Relaxed crystal structures

CsAg2BaTe4 (I4mm), relaxed in r2SCAN:
{"group": "I4mm", "cell": {"a": 4.589, "c": 25.86}, "sites": [["Cs", "2a", 0, 0, 0], ["Ag", "4b", 0, 0.5, 0.1404], ["Ba", "2a", 0, 0, 0.7639], ["Te", "2a", 0, 0, 0.2135], ["Te", "2a", 0, 0, 0.5769], ["Te", "4b", 0, 0.5, 0.3724]]}

CuHg2InTe4 (I-42m), relaxed in r2SCAN:
{"group": "I-42m", "cell": {"a": 6.378, "c": 12.905}, "sites": [["Cu", "2a", 0, 0, 0], ["In", "2b", 0, 0, 0.5], ["Hg", "4d", 0, 0.5, 0.25], ["Te", "8i", 0.2333, 0.2333, 0.1165]]}

Ag2HgGeTe4 (I-42m), relaxed in r2SCAN:
{"group": "I-42m", "cell": {"a": 6.374, "c": 12.72}, "sites": [["Hg", "2a", 0, 0, 0], ["Ge", "2b", 0, 0, 0.5], ["Ag", "4d", 0, 0.5, 0.25], ["Te", "8i", 0.2673, 0.2673, 0.1245]]}

TlCuHg2Te4 (I-42m), relaxed in r2SCAN:
{"group": "I-42m", "cell": {"a": 6.42, "c": 12.968}, "sites": [["Cu", "2a", 0, 0, 0], ["Tl", "2b", 0, 0, 0.5], ["Hg", "4d", 0, 0.5, 0.25], ["Te", "8i", 0.2274, 0.2274, 0.1188]]}

TlAgHg2Te4 (I-42m), relaxed in r2SCAN:
{"group": "I-42m", "cell": {"a": 6.564, "c": 13.144}, "sites": [["Ag", "2a", 0, 0, 0], ["Tl", "2b", 0, 0, 0.5], ["Hg", "4d", 0, 0.5, 0.25], ["Te", "8i", 0.2426, 0.2426, 0.1245]]}

AgSn2SbTe4 (R-3m), relaxed in r2SCAN:
{"group": "R-3m", "cell": {"a": 4.402, "c": 43.585}, "sites": [["Ag", "3a", 0, 0, 0], ["Sb", "3b", 0, 0, 0.5], ["Sn", "6c", 0, 0, 0.2553], ["Te", "6c", 0, 0, 0.3718], ["Te", "6c", 0, 0, 0.1257]]}

TlCuHg2Te4 (I-4), relaxed in r2SCAN:
{"group": "I-4", "cell": {"a": 6.452, "c": 12.844}, "sites": [["Cu", "2a", 0, 0, 0], ["Hg", "2b", 0, 0, 0.5], ["Hg", "2c", 0, 0.5, 0.25], ["Tl", "2d", 0, 0.5, 0.75], ["Te", "8g", 0.2279, 0.2349, 0.1144]]}

AgGe2SbTe4 (R-3m), relaxed in r2SCAN:
{"group": "R-3m", "cell": {"a": 4.25, "c": 42.594}, "sites": [["Ag", "3a", 0, 0, 0], ["Sb", "3b", 0, 0, 0.5], ["Ge", "6c", 0, 0, 0.2553], ["Te", "6c", 0, 0, 0.3748], ["Te", "6c", 0, 0, 0.1229]]}
